Relaxed point defects in Ba3SnO5 (I4/mcm)

Each is one defect in a periodic cell, named by the atoms that it adds and removes. Nearby atoms may have rearranged, and its site needn't be the most stable one. Unless it was free, the lattice is the bulk crystal's, which may come from another functional.

Sn in place of one O atom (Ba24O39Sn9, charge +3, atomic moments summing to 0.8 μB), loosely relaxed in r2SCAN:
72
Lattice="-7.3191 -7.3191 0 7.3191 -7.3191 0 0 0 12.4074" pbc="T T T"
Ba -1.284 -12.247 0.092
Ba 1.36 -9.645 0.079
O 0.015 -7.27 0.081
Ba 2.418 -5.878 0.114
O 7.3 -7.332 0.303
O -2.803 -6.329 1.749
O -1.127 -2.789 1.702
O 1.061 -11.895 1.844
O -1.387 -10.117 1.833
O -4.774 -8.577 1.941
O 4.528 -6.032 1.935
O 2.971 -8.643 1.999
O 1.16 -4.662 2.125
Ba -0.387 -6.844 2.565
Ba -7.126 -7.127 2.94
Ba -3.62 -3.848 2.854
Ba -3.661 -10.973 3.141
Sn -0.072 -10.85 3.122
Sn -3.703 -7.445 3.11
Sn 4.015 -7.448 3.164
Sn -0.049 -3.477 3.159
Sn 1.431 -8.68 4.214
O 5.481 -8.236 4.156
O -4.656 -6.251 4.329
O -1.204 -4.648 4.272
O -0.883 -12.17 4.389
O -2.553 -8.393 4.365
O 0.979 -2.522 4.497
O 2.777 -6.937 4.637
O 2.654 -10.018 5.086
O 0.27 -7.777 5.695
O 3.625 -3.803 5.806
Ba -2.072 -6.27 6.125
Ba 1.459 -4.986 6.109
Ba 1.327 -12.399 6.193
Ba 5.045 -6.11 6.239
Ba -1.458 -9.932 6.255
Ba -4.933 -8.642 6.255
Ba -1.187 -2.216 6.264
O -7.187 -7.325 6.73
Ba 2.3 -8.565 7.139
O -4.24 -5.99 7.862
O -1.122 -4.721 7.926
O 0.915 -10.368 7.956
O 1.173 -2.805 8.023
O -2.584 -8.503 8.101
O 4.756 -8.297 8.183
O 2.646 -6.062 8.228
O -1.528 -12.047 8.325
Sn -3.623 -7.258 9.218
Sn -0.024 -3.763 9.236
Sn -0.159 -11.136 9.381
Sn 3.733 -7.167 9.441
Ba 3.521 -3.609 9.41
Ba -0.043 -0.093 9.351
Ba -3.687 -3.704 9.606
Ba -0.035 -7.332 9.845
O 2.481 -8.42 10.321
O 0.995 -12.301 10.44
O -4.878 -8.225 10.381
O -1.063 -2.616 10.455
O -2.538 -6.329 10.554
O 0.884 -4.84 10.595
O -0.824 -9.85 10.694
O 4.757 -6.369 10.847
O 3.551 -3.615 12.035
O 3.602 -11.02 12.159
Ba -1.383 -4.868 12.309
Ba -2.485 -8.718 12.377
Ba 5.006 -8.606 12.399
Ba -5.031 -6.077 12.371
Ba 1.237 -2.342 12.36
